Relaxed structures from a DFT study of one impact of a neutral 25 eV H atom on bare Si(100), with buckled dimers (p(2×2)); incident along the normal, aimed at a point 0.1 Å from the highest Si atom, on a line that passes 0.10 Å from Si at the top and 1.82 Å from Si 1.4 Å below the top

They can include metastable forms, forms that only their symmetry keeps from distorting, and reference structures, such as a clean host or a free molecule. Many lattices were held, and may come from another functional. Learned potentials proposed many of the starting structures, and made any amorphous part.

A slab after an impact (32 H and 144 Si atoms), relaxed in r2SCAN with the first 64 atoms held:
176
Lattice="10.8715 10.8715 0 -10.8715 10.8715 0 0 0 25.9" pbc="T T F"
H -1.903 3.509 2
H 3.515 3.532 2.007
H -0.791 4.62 2
H 4.622 4.638 2.007
H -4.622 6.233 2.007
H 0.791 6.251 2
H -3.515 7.339 2.007
H 1.903 7.362 2
H -7.338 8.945 2
H 3.533 8.945 2
H -1.92 8.968 2.007
H 8.951 8.968 2.007
H -6.227 10.056 2
H -0.814 10.074 2.007
H 4.644 10.056 2
H 10.057 10.074 2.007
H -10.057 11.669 2.007
H -4.644 11.687 2
H 0.814 11.669 2.007
H 6.227 11.687 2
H -8.951 12.775 2.007
H -3.533 12.798 2
H 1.92 12.775 2.007
H 7.338 12.798 2
H -1.903 14.381 2
H 3.515 14.404 2.007
H -0.791 15.492 2
H 4.621 15.51 2.007
H -4.622 17.105 2.007
H 0.791 17.123 2
H -3.515 18.211 2.007
H 1.903 18.234 2
Si 0 0 2.928
Si -2.718 2.718 2.928
Si 2.718 2.718 2.928
Si -5.436 5.436 2.928
Si 0 5.436 2.928
Si 5.436 5.436 2.928
Si -8.154 8.154 2.928
Si -2.718 8.154 2.928
Si 2.718 8.154 2.928
Si 8.154 8.154 2.928
Si -5.436 10.872 2.928
Si 0 10.872 2.928
Si 5.436 10.872 2.928
Si -2.718 13.589 2.928
Si 2.718 13.589 2.928
Si 0 16.307 2.928
Si -1.359 1.359 4.287
Si -4.077 4.077 4.287
Si 1.359 4.077 4.287
Si -6.795 6.795 4.287
Si -1.359 6.795 4.287
Si 4.077 6.795 4.287
Si -9.513 9.513 4.287
Si -4.077 9.513 4.287
Si 1.359 9.513 4.287
Si 6.795 9.513 4.287
Si -6.795 12.231 4.287
Si -1.359 12.231 4.287
Si 4.077 12.231 4.287
Si -4.077 14.948 4.287
Si 1.359 14.948 4.287
Si -1.359 17.666 4.287
Si -2.718 5.439 5.62
Si 0.001 8.15 5.62
Si -8.158 10.877 5.623
Si 2.721 10.87 5.623
Si -5.436 13.589 5.623
Si 5.442 13.582 5.624
Si -2.72 16.309 5.624
Si 0.002 19.025 5.624
Si -0.002 2.721 5.658
Si 2.719 5.434 5.658
Si -5.438 8.158 5.656
Si 5.436 8.154 5.657
Si -2.718 10.869 5.657
Si 8.157 10.868 5.657
Si 0.001 13.589 5.658
Si 2.722 16.304 5.658
Si -1.377 4.104 6.992
Si -4.054 6.781 6.987
Si 1.336 6.811 6.992
Si -6.819 9.535 6.991
Si -1.342 9.487 6.987
Si 4.061 9.53 6.998
Si -9.499 12.212 7
Si 1.38 12.206 6.991
Si 6.782 12.244 6.998
Si -4.094 12.253 6.992
Si -6.773 14.93 6.998
Si 4.104 14.926 6.99
Si -1.377 14.97 6.991
Si -4.058 17.648 6.997
Si 1.341 17.684 6.992
Si -1.337 20.363 6.998
Si -2.73 2.742 8.341
Si -5.381 5.393 8.336
Si -2.699 8.135 8.346
Si -8.176 8.177 8.344
Si 2.695 8.169 8.341
Si 0.044 10.817 8.336
Si -5.486 10.923 8.341
Si -2.738 13.614 8.345
Si 2.74 13.569 8.338
Si -0.05 16.358 8.346
Si -2.689 18.997 8.347
Si -0.052 5.489 8.353
Si -10.825 10.823 8.357
Si 5.401 10.907 8.356
Si -8.139 13.575 8.354
Si -5.388 16.261 8.355
Si -1.335 1.357 9.602
Si 1.332 4.101 9.602
Si -6.774 6.779 9.577
Si 4.08 6.773 9.601
Si -4.096 9.534 9.584
Si 6.794 9.512 9.609
Si -1.34 12.211 9.577
Si 1.343 14.965 9.582
Si -4.046 4.071 9.795
Si -1.382 6.818 9.819
Si 1.366 9.483 9.796
Si -6.814 12.249 9.805
Si 4.061 12.246 9.796
Si -4.053 14.931 9.816
Si -1.372 17.68 9.817
Si 1.377 20.36 9.818
Si 0.001 2.723 10.93
Si 2.712 5.434 10.926
Si 5.468 8.108 10.925
Si -5.433 8.152 10.904
Si 8.201 10.839 10.925
Si -2.715 10.872 10.904
Si -0.001 13.587 10.901
Si 2.723 16.308 10.901
Si -2.717 5.436 11.221
Si 0.002 8.153 11.221
Si -8.144 10.867 11.205
Si 2.693 10.88 11.178
Si -5.431 13.579 11.203
Si 5.427 13.616 11.175
Si -2.717 16.308 11.221
Si -0.001 19.025 11.223
Si 1.222 1.358 12.442
Si 4.073 4.211 12.435
Si -4.235 6.799 12.445
Si 4.122 9.432 12.394
Si -6.633 9.505 12.443
Si -1.362 9.672 12.444
Si -4.07 12.07 12.444
Si 1.195 12.229 12.439
Si 6.876 12.188 12.392
Si -1.199 14.941 12.439
Si 4.079 15.112 12.438
Si 1.367 17.506 12.439
Si -1.198 4.09 12.474
Si 1.346 6.632 12.471
Si 6.704 6.847 12.469
Si 9.461 9.605 12.471
Si 6.22 10.09 13.113
Si -1.914 2.008 13.154
Si 2.016 3.416 13.161
Si -7.449 7.448 13.17
Si 3.429 7.35 13.151
Si -3.418 8.855 13.171
Si -2.012 12.885 13.171
Si 2.025 14.283 13.161
Si 7.763 8.546 13.715
Si 5.026 5.854 13.835
Si 10.451 11.278 13.846
Si 0.457 4.979 13.907
Si -5.885 5.889 13.887
Si -4.976 10.413 13.88
Si -0.452 11.321 13.889
Si 0.467 15.841 13.871

A slab (32 H and 144 Si atoms), relaxed in PBEsol with the first 64 atoms held:
176
Lattice="10.8715 10.8715 0 -10.8715 10.8715 0 0 0 25.9" pbc="T T F"
H -1.903 3.509 2
H 3.515 3.532 2.007
H -0.791 4.62 2
H 4.622 4.638 2.007
H -4.622 6.233 2.007
H 0.791 6.251 2
H -3.515 7.339 2.007
H 1.903 7.362 2
H -7.338 8.945 2
H 3.533 8.945 2
H -1.92 8.968 2.007
H 8.951 8.968 2.007
H -6.227 10.056 2
H -0.814 10.074 2.007
H 4.644 10.056 2
H 10.057 10.074 2.007
H -10.057 11.669 2.007
H -4.644 11.687 2
H 0.814 11.669 2.007
H 6.227 11.687 2
H -8.951 12.775 2.007
H -3.533 12.798 2
H 1.92 12.775 2.007
H 7.338 12.798 2
H -1.903 14.381 2
H 3.515 14.404 2.007
H -0.791 15.492 2
H 4.621 15.51 2.007
H -4.622 17.105 2.007
H 0.791 17.123 2
H -3.515 18.211 2.007
H 1.903 18.234 2
Si 0 0 2.928
Si -2.718 2.718 2.928
Si 2.718 2.718 2.928
Si -5.436 5.436 2.928
Si 0 5.436 2.928
Si 5.436 5.436 2.928
Si -8.154 8.154 2.928
Si -2.718 8.154 2.928
Si 2.718 8.154 2.928
Si 8.154 8.154 2.928
Si -5.436 10.872 2.928
Si 0 10.872 2.928
Si 5.436 10.872 2.928
Si -2.718 13.589 2.928
Si 2.718 13.589 2.928
Si 0 16.307 2.928
Si -1.359 1.359 4.287
Si -4.077 4.077 4.287
Si 1.359 4.077 4.287
Si -6.795 6.795 4.287
Si -1.359 6.795 4.287
Si 4.077 6.795 4.287
Si -9.513 9.513 4.287
Si -4.077 9.513 4.287
Si 1.359 9.513 4.287
Si 6.795 9.513 4.287
Si -6.795 12.231 4.287
Si -1.359 12.231 4.287
Si 4.077 12.231 4.287
Si -4.077 14.948 4.287
Si 1.359 14.948 4.287
Si -1.359 17.666 4.287
Si -2.718 5.436 5.62
Si -0.004 8.157 5.618
Si -8.153 10.872 5.62
Si 2.718 10.872 5.62
Si -5.439 13.593 5.618
Si 5.432 13.593 5.618
Si -2.718 16.308 5.62
Si -0.003 19.029 5.618
Si -0.002 2.72 5.659
Si 2.713 5.441 5.659
Si -5.438 8.155 5.659
Si 5.434 8.155 5.659
Si -2.723 10.877 5.659
Si 8.148 10.877 5.659
Si -0.002 13.591 5.659
Si 2.713 16.313 5.659
Si -1.378 4.102 6.99
Si -4.06 6.771 6.99
Si 1.329 6.818 6.99
Si -6.814 9.538 6.99
Si -1.341 9.5 6.989
Si 4.058 9.538 6.99
Si -9.496 12.206 6.99
Si 1.376 12.206 6.99
Si -4.107 12.255 6.991
Si 6.765 12.255 6.991
Si -6.777 14.935 6.989
Si 4.095 14.935 6.989
Si -1.378 14.974 6.99
Si -4.06 17.642 6.99
Si 1.329 17.69 6.99
Si -1.341 20.371 6.989
Si -2.74 2.741 8.332
Si -5.383 5.381 8.349
Si -0.06 5.495 8.35
Si -2.703 8.139 8.332
Si -8.176 8.176 8.332
Si 2.696 8.176 8.332
Si -10.819 10.817 8.349
Si 0.053 10.817 8.349
Si -8.139 13.574 8.332
Si -2.74 13.612 8.332
Si 2.733 13.574 8.332
Si -5.383 16.252 8.349
Si -0.06 16.367 8.35
Si -2.703 19.011 8.332
Si -5.496 10.931 8.35
Si 5.376 10.931 8.35
Si -1.339 1.351 9.577
Si 1.343 4.104 9.578
Si -6.776 6.786 9.576
Si 4.096 6.786 9.576
Si -4.092 9.541 9.578
Si 6.78 9.541 9.578
Si -1.339 12.223 9.577
Si 1.343 14.975 9.578
Si -4.049 4.049 9.805
Si -1.391 6.829 9.804
Si -9.486 9.484 9.805
Si 1.385 9.484 9.805
Si -6.828 12.264 9.805
Si 4.043 12.264 9.805
Si -4.049 14.921 9.805
Si -1.391 17.7 9.804
Si 0 2.729 10.9
Si 2.717 5.448 10.899
Si -5.436 8.165 10.898
Si 5.436 8.165 10.898
Si -2.718 10.884 10.899
Si 8.154 10.884 10.899
Si 0 13.6 10.9
Si 2.717 16.32 10.899
Si -2.722 5.441 11.195
Si -0.004 8.156 11.198
Si -8.16 10.876 11.196
Si 2.712 10.876 11.196
Si -5.44 13.592 11.196
Si 5.432 13.592 11.196
Si -2.722 16.312 11.195
Si -0.004 19.028 11.198
Si 1.185 1.348 12.423
Si -1.196 4.095 12.428
Si 4.083 4.246 12.418
Si 1.339 6.627 12.431
Si -4.25 6.785 12.421
Si 6.621 6.785 12.421
Si -6.632 9.529 12.426
Si 4.239 9.529 12.426
Si -1.353 9.683 12.419
Si 9.519 9.683 12.419
Si -4.097 12.064 12.429
Si 6.775 12.064 12.429
Si 1.185 12.219 12.423
Si -1.196 14.966 12.428
Si 4.083 15.118 12.418
Si 1.339 17.499 12.431
Si 1.999 3.431 13.081
Si 3.423 7.443 13.09
Si -3.437 8.868 13.081
Si 7.434 8.867 13.081
Si -2.013 12.88 13.089
Si 8.859 12.88 13.089
Si 1.999 14.302 13.081
Si 3.423 18.314 13.09
Si 0.458 4.972 13.888
Si 4.97 5.896 13.872
Si -4.978 10.409 13.885
Si 5.894 10.408 13.885
Si -0.467 11.333 13.874
Si 10.404 11.333 13.874
Si 0.459 15.843 13.888
Si 4.97 16.768 13.872

A slab after an impact (32 H and 144 Si atoms), relaxed in PBEsol with the first 64 atoms held:
176
Lattice="10.8715 10.8715 0 -10.8715 10.8715 0 0 0 25.9" pbc="T T F"
H -1.903 3.509 2
H 3.515 3.532 2.007
H -0.791 4.62 2
H 4.622 4.638 2.007
H -4.622 6.233 2.007
H 0.791 6.251 2
H -3.515 7.339 2.007
H 1.903 7.362 2
H -7.338 8.945 2
H 3.533 8.945 2
H -1.92 8.968 2.007
H 8.951 8.968 2.007
H -6.227 10.056 2
H -0.814 10.074 2.007
H 4.644 10.056 2
H 10.057 10.074 2.007
H -10.057 11.669 2.007
H -4.644 11.687 2
H 0.814 11.669 2.007
H 6.227 11.687 2
H -8.951 12.775 2.007
H -3.533 12.798 2
H 1.92 12.775 2.007
H 7.338 12.798 2
H -1.903 14.381 2
H 3.515 14.404 2.007
H -0.791 15.492 2
H 4.621 15.51 2.007
H -4.622 17.105 2.007
H 0.791 17.123 2
H -3.515 18.211 2.007
H 1.903 18.234 2
Si 0 0 2.928
Si -2.718 2.718 2.928
Si 2.718 2.718 2.928
Si -5.436 5.436 2.928
Si 0 5.436 2.928
Si 5.436 5.436 2.928
Si -8.154 8.154 2.928
Si -2.718 8.154 2.928
Si 2.718 8.154 2.928
Si 8.154 8.154 2.928
Si -5.436 10.872 2.928
Si 0 10.872 2.928
Si 5.436 10.872 2.928
Si -2.718 13.589 2.928
Si 2.718 13.589 2.928
Si 0 16.307 2.928
Si -1.359 1.359 4.287
Si -4.077 4.077 4.287
Si 1.359 4.077 4.287
Si -6.795 6.795 4.287
Si -1.359 6.795 4.287
Si 4.077 6.795 4.287
Si -9.513 9.513 4.287
Si -4.077 9.513 4.287
Si 1.359 9.513 4.287
Si 6.795 9.513 4.287
Si -6.795 12.231 4.287
Si -1.359 12.231 4.287
Si 4.077 12.231 4.287
Si -4.077 14.948 4.287
Si 1.359 14.948 4.287
Si -1.359 17.666 4.287
Si -2.72 5.442 5.627
Si 0.007 8.146 5.619
Si -5.44 8.162 5.648
Si -8.169 10.887 5.623
Si -2.722 10.869 5.648
Si 2.717 10.874 5.624
Si -5.437 13.593 5.625
Si 5.448 13.58 5.62
Si -2.724 16.312 5.618
Si 0.007 19.024 5.623
Si -0.005 2.72 5.656
Si 2.717 5.432 5.654
Si 5.434 8.152 5.654
Si 8.158 10.864 5.654
Si -0.003 13.592 5.655
Si 2.72 16.303 5.654
Si -1.385 4.086 6.991
Si -4.06 6.8 6.983
Si 1.332 6.794 6.992
Si -6.817 9.543 6.968
Si -1.349 9.486 6.966
Si 4.048 9.515 6.987
Si -9.522 12.21 7.008
Si -4.094 12.243 6.983
Si 1.372 12.216 6.989
Si 6.778 12.232 6.992
Si -6.791 14.928 6.997
Si 4.106 14.927 6.973
Si -1.384 14.97 6.979
Si -4.075 17.634 6.99
Si 1.347 17.679 6.988
Si -1.346 20.353 6.99
Si -5.378 5.396 8.319
Si 2.695 8.148 8.336
Si -8.148 8.176 8.322
Si -2.705 8.164 8.346
Si 0.039 10.808 8.319
Si -5.504 10.934 8.335
Si 5.388 10.891 8.337
Si -2.721 13.596 8.329
Si 2.74 13.59 8.331
Si 8.136 13.588 8.34
Si -0.062 16.364 8.337
Si -2.705 18.985 8.323
Si 2.704 2.711 8.353
Si -0.068 5.476 8.352
Si -5.407 16.253 8.356
Si 0.021 21.685 8.361
Si -1.345 1.354 9.638
Si 1.318 4.101 9.626
Si 4.06 6.758 9.627
Si -6.656 6.878 9.563
Si 6.785 9.499 9.583
Si -4.012 9.662 9.577
Si -1.229 12.296 9.566
Si 1.438 15.087 9.569
Si -4.051 4.066 9.758
Si -1.407 6.813 9.789
Si 1.343 9.457 9.76
Si 4.043 12.233 9.762
Si -6.845 12.252 9.788
Si -4.071 14.885 9.77
Si -1.401 17.677 9.795
Si 1.388 20.345 9.768
Si -0.008 2.717 10.941
Si 2.702 5.426 10.942
Si 5.474 8.131 10.914
Si -5.317 8.257 10.922
Si 8.147 10.809 10.923
Si -2.621 10.997 10.931
Si 0.125 13.68 10.906
Si 2.819 16.441 10.913
Si 2.644 10.881 11.117
Si 5.397 13.622 11.108
Si -2.737 16.253 11.145
Si -2.738 5.428 11.182
Si -0.023 8.133 11.177
Si -8.174 10.857 11.165
Si -5.456 13.568 11.177
Si 0.023 18.999 11.155
Si 4.036 9.412 12.316
Si 6.859 12.242 12.326
Si 1.208 1.331 12.427
Si 4.077 4.2 12.428
Si -4.286 6.711 12.45
Si 6.603 6.671 12.398
Si -6.701 9.459 12.383
Si -1.414 9.613 12.392
Si 9.613 9.674 12.4
Si 1.127 12.13 12.448
Si -1.267 14.866 12.364
Si 4.03 15.072 12.378
Si -1.209 4.129 12.463
Si 1.281 6.617 12.469
Si -4.187 12.017 12.463
Si 1.265 17.445 12.45
Si -1.866 2.003 12.965
Si 1.983 3.425 13.003
Si 3.407 7.269 12.97
Si 7.679 8.602 12.973
Si 6.074 10.201 12.984
Si -2.095 12.778 13.044
Si 1.94 14.211 13.016
Si 3.35 18.232 13.042
Si -3.506 8.793 13.055
Si -0.416 0.438 13.917
Si 0.453 4.959 13.926
Si 4.976 5.824 13.919
Si -5.065 10.334 13.892
Si -0.532 11.24 13.904
Si 0.379 15.747 13.858
Si 4.912 16.698 13.89

A slab (32 H and 144 Si atoms), relaxed in RPBE with the first 64 atoms held:
176
Lattice="10.8715 10.8715 0 -10.8715 10.8715 0 0 0 25.9" pbc="T T F"
H -1.903 3.509 2
H 3.515 3.532 2.007
H -0.791 4.62 2
H 4.622 4.638 2.007
H -4.622 6.233 2.007
H 0.791 6.251 2
H -3.515 7.339 2.007
H 1.903 7.362 2
H -7.338 8.945 2
H 3.533 8.945 2
H -1.92 8.968 2.007
H 8.951 8.968 2.007
H -6.227 10.056 2
H -0.814 10.074 2.007
H 4.644 10.056 2
H 10.057 10.074 2.007
H -10.057 11.669 2.007
H -4.644 11.687 2
H 0.814 11.669 2.007
H 6.227 11.687 2
H -8.951 12.775 2.007
H -3.533 12.798 2
H 1.92 12.775 2.007
H 7.338 12.798 2
H -1.903 14.381 2
H 3.515 14.404 2.007
H -0.791 15.492 2
H 4.621 15.51 2.007
H -4.622 17.105 2.007
H 0.791 17.123 2
H -3.515 18.211 2.007
H 1.903 18.234 2
Si 0 0 2.928
Si -2.718 2.718 2.928
Si 2.718 2.718 2.928
Si -5.436 5.436 2.928
Si 0 5.436 2.928
Si 5.436 5.436 2.928
Si -8.154 8.154 2.928
Si -2.718 8.154 2.928
Si 2.718 8.154 2.928
Si 8.154 8.154 2.928
Si -5.436 10.872 2.928
Si 0 10.872 2.928
Si 5.436 10.872 2.928
Si -2.718 13.589 2.928
Si 2.718 13.589 2.928
Si 0 16.307 2.928
Si -1.359 1.359 4.287
Si -4.077 4.077 4.287
Si 1.359 4.077 4.287
Si -6.795 6.795 4.287
Si -1.359 6.795 4.287
Si 4.077 6.795 4.287
Si -9.513 9.513 4.287
Si -4.077 9.513 4.287
Si 1.359 9.513 4.287
Si 6.795 9.513 4.287
Si -6.795 12.231 4.287
Si -1.359 12.231 4.287
Si 4.077 12.231 4.287
Si -4.077 14.948 4.287
Si 1.359 14.948 4.287
Si -1.359 17.666 4.287
Si -2.716 5.435 5.65
Si -8.152 10.87 5.65
Si 2.72 10.87 5.65
Si -5.441 13.595 5.65
Si -2.716 16.306 5.65
Si -0.001 2.718 5.686
Si 2.711 5.442 5.687
Si -5.436 8.154 5.686
Si -0.006 8.159 5.65
Si 5.435 8.154 5.686
Si -2.725 10.878 5.687
Si 8.147 10.878 5.687
Si -0.001 13.59 5.686
Si 5.43 13.595 5.65
Si 2.711 16.314 5.687
Si -0.006 19.031 5.65
Si -1.378 4.097 7.047
Si -4.055 6.775 7.048
Si 1.331 6.821 7.046
Si -6.814 9.532 7.047
Si -1.346 9.5 7.048
Si 4.057 9.532 7.047
Si -9.492 12.21 7.047
Si 1.38 12.21 7.047
Si -4.105 12.257 7.046
Si 6.767 12.257 7.046
Si -6.781 14.935 7.049
Si 4.09 14.935 7.049
Si -1.378 14.969 7.047
Si -4.055 17.646 7.048
Si 1.331 17.693 7.047
Si -1.346 20.371 7.048
Si -2.745 2.745 8.422
Si -5.388 5.389 8.427
Si -0.052 5.488 8.426
Si -2.696 8.132 8.427
Si -8.181 8.18 8.422
Si 2.69 8.18 8.422
Si -10.824 10.825 8.427
Si 0.048 10.825 8.427
Si -5.488 10.924 8.425
Si 5.383 10.924 8.425
Si -8.132 13.568 8.426
Si -2.745 13.617 8.422
Si 2.739 13.568 8.426
Si -5.388 16.26 8.427
Si -0.052 16.359 8.426
Si -2.696 19.004 8.428
Si -1.345 1.352 9.689
Si 1.343 4.099 9.692
Si -6.781 6.786 9.689
Si 4.09 6.786 9.689
Si -4.093 9.535 9.692
Si 6.778 9.535 9.692
Si -1.345 12.223 9.689
Si 1.343 14.97 9.692
Si -4.06 4.061 9.913
Si -1.377 6.814 9.915
Si -9.497 9.496 9.914
Si 1.375 9.496 9.914
Si -6.814 12.249 9.914
Si 4.058 12.249 9.914
Si -4.06 14.932 9.913
Si -1.377 17.685 9.915
Si -0.005 2.729 11.042
Si 2.715 5.446 11.041
Si -5.441 8.165 11.04
Si 5.43 8.164 11.04
Si -2.721 10.883 11.041
Si 8.151 10.883 11.041
Si -0.005 13.6 11.042
Si 2.715 16.318 11.041
Si -2.723 5.441 11.335
Si -0.004 8.158 11.337
Si -8.16 10.876 11.335
Si 2.711 10.876 11.335
Si -5.44 13.594 11.334
Si 5.432 13.594 11.334
Si -2.723 16.313 11.335
Si -0.004 19.029 11.337
Si 1.193 1.359 12.596
Si -1.208 4.086 12.603
Si 4.075 4.239 12.593
Si 1.35 6.641 12.604
Si -4.242 6.796 12.595
Si 6.63 6.796 12.595
Si -6.645 9.521 12.602
Si 4.226 9.521 12.602
Si -1.362 9.675 12.595
Si 9.509 9.675 12.595
Si -4.088 12.077 12.603
Si 6.783 12.077 12.603
Si 1.193 12.231 12.596
Si -1.208 14.958 12.603
Si 4.075 15.11 12.593
Si 1.349 17.512 12.604
Si 1.993 3.44 13.321
Si 3.433 7.436 13.332
Si -3.445 8.878 13.322
Si 7.427 8.878 13.322
Si -2.005 12.873 13.331
Si 8.866 12.873 13.331
Si 1.993 14.311 13.321
Si 3.433 18.307 13.332
Si 0.422 5.011 14.111
Si 5.012 5.857 14.102
Si -5.017 10.449 14.11
Si 5.854 10.449 14.11
Si -0.427 11.295 14.102
Si 10.444 11.295 14.102
Si 0.422 15.883 14.111
Si 5.012 16.729 14.102

A slab after an impact (32 H and 144 Si atoms), relaxed in RPBE with the first 64 atoms held:
176
Lattice="10.8715 10.8715 0 -10.8715 10.8715 0 0 0 25.9" pbc="T T F"
H -1.903 3.509 2
H 3.515 3.532 2.007
H -0.791 4.62 2
H 4.622 4.638 2.007
H -4.622 6.233 2.007
H 0.791 6.251 2
H -3.515 7.339 2.007
H 1.903 7.362 2
H -7.338 8.945 2
H 3.533 8.945 2
H -1.92 8.968 2.007
H 8.951 8.968 2.007
H -6.227 10.056 2
H -0.814 10.074 2.007
H 4.644 10.056 2
H 10.057 10.074 2.007
H -10.057 11.669 2.007
H -4.644 11.687 2
H 0.814 11.669 2.007
H 6.227 11.687 2
H -8.951 12.775 2.007
H -3.533 12.798 2
H 1.92 12.775 2.007
H 7.338 12.798 2
H -1.903 14.381 2
H 3.515 14.404 2.007
H -0.791 15.492 2
H 4.621 15.51 2.007
H -4.622 17.105 2.007
H 0.791 17.123 2
H -3.515 18.211 2.007
H 1.903 18.234 2
Si 0 0 2.928
Si -2.718 2.718 2.928
Si 2.718 2.718 2.928
Si -5.436 5.436 2.928
Si 0 5.436 2.928
Si 5.436 5.436 2.928
Si -8.154 8.154 2.928
Si -2.718 8.154 2.928
Si 2.718 8.154 2.928
Si 8.154 8.154 2.928
Si -5.436 10.872 2.928
Si 0 10.872 2.928
Si 5.436 10.872 2.928
Si -2.718 13.589 2.928
Si 2.718 13.589 2.928
Si 0 16.307 2.928
Si -1.359 1.359 4.287
Si -4.077 4.077 4.287
Si 1.359 4.077 4.287
Si -6.795 6.795 4.287
Si -1.359 6.795 4.287
Si 4.077 6.795 4.287
Si -9.513 9.513 4.287
Si -4.077 9.513 4.287
Si 1.359 9.513 4.287
Si 6.795 9.513 4.287
Si -6.795 12.231 4.287
Si -1.359 12.231 4.287
Si 4.077 12.231 4.287
Si -4.077 14.948 4.287
Si 1.359 14.948 4.287
Si -1.359 17.666 4.287
Si -0.002 2.721 5.684
Si -2.721 5.441 5.651
Si 2.72 5.433 5.685
Si -5.439 8.159 5.68
Si 0.001 8.151 5.651
Si 5.438 8.153 5.685
Si -8.159 10.878 5.653
Si -2.718 10.869 5.68
Si 2.721 10.87 5.655
Si 8.159 10.865 5.685
Si -5.436 13.588 5.654
Si -0.001 13.589 5.682
Si 5.443 13.581 5.654
Si -2.721 16.309 5.656
Si 2.722 16.304 5.682
Si 0.005 19.023 5.657
Si -1.379 4.102 7.044
Si -4.06 6.786 7.044
Si 1.337 6.809 7.046
Si -6.815 9.534 7.044
Si -1.344 9.491 7.042
Si -4.091 12.247 7.046
Si 1.377 12.211 7.045
Si 4.102 14.928 7.043
Si -1.375 14.966 7.046
Si 1.35 17.68 7.05
Si 4.064 9.526 7.053
Si -9.499 12.215 7.054
Si 6.785 12.239 7.054
Si -6.776 14.93 7.052
Si -4.06 17.649 7.053
Si -1.339 20.362 7.053
Si -2.734 2.742 8.423
Si -5.387 5.397 8.419
Si -0.049 5.482 8.431
Si -2.697 8.137 8.428
Si -8.175 8.183 8.427
Si 2.693 8.169 8.421
Si -10.83 10.83 8.437
Si 0.038 10.825 8.417
Si -5.483 10.92 8.424
Si 5.409 10.896 8.44
Si -8.137 13.572 8.438
Si -2.742 13.616 8.425
Si 2.746 13.566 8.419
Si -5.396 16.264 8.435
Si -0.041 16.35 8.425
Si -2.688 18.994 8.431
Si -1.34 1.362 9.716
Si 1.335 4.098 9.714
Si -6.765 6.796 9.694
Si 4.074 6.775 9.716
Si -4.081 9.543 9.7
Si 6.8 9.507 9.732
Si -1.334 12.228 9.693
Si 1.363 14.97 9.697
Si -4.054 4.072 9.899
Si -1.377 6.814 9.916
Si 1.361 9.489 9.894
Si -6.81 12.244 9.913
Si 4.064 12.237 9.899
Si -4.061 14.934 9.915
Si -1.366 17.67 9.914
Si 1.373 20.366 9.916
Si -2.707 10.89 11.05
Si 0.018 13.595 11.044
Si 2.736 16.321 11.044
Si 0.001 2.727 11.073
Si 2.707 5.434 11.069
Si 5.473 8.097 11.065
Si -5.42 8.166 11.051
Si 8.209 10.834 11.065
Si -2.719 5.436 11.34
Si 0.002 8.154 11.339
Si -8.153 10.87 11.331
Si 2.687 10.882 11.301
Si -5.436 13.587 11.331
Si 5.419 13.614 11.299
Si -2.722 16.307 11.342
Si -0.003 19.025 11.34
Si 4.113 9.435 12.549
Si 6.873 12.195 12.545
Si 1.212 1.35 12.606
Si -1.199 4.101 12.633
Si 4.081 4.222 12.602
Si 1.332 6.631 12.63
Si -4.241 6.78 12.61
Si 6.707 6.838 12.633
Si -6.643 9.511 12.601
Si 9.469 9.597 12.632
Si -1.362 9.665 12.599
Si -4.094 12.066 12.61
Si 1.189 12.21 12.607
Si -1.202 14.941 12.59
Si 4.079 15.106 12.599
Si 1.348 17.499 12.598
Si -1.893 1.985 13.308
Si 1.998 3.434 13.32
Si 3.447 7.326 13.303
Si -3.448 8.866 13.326
Si 6.247 10.06 13.255
Si -2.007 12.861 13.323
Si 1.996 14.292 13.32
Si 3.429 18.294 13.324
Si 7.793 8.514 13.94
Si 0.426 5.008 14.136
Si 5.06 5.832 14.076
Si -5.02 10.437 14.117
Si 10.474 11.243 14.08
Si -0.434 11.282 14.119
Si 0.426 15.866 14.102
Si 5.008 16.724 14.12
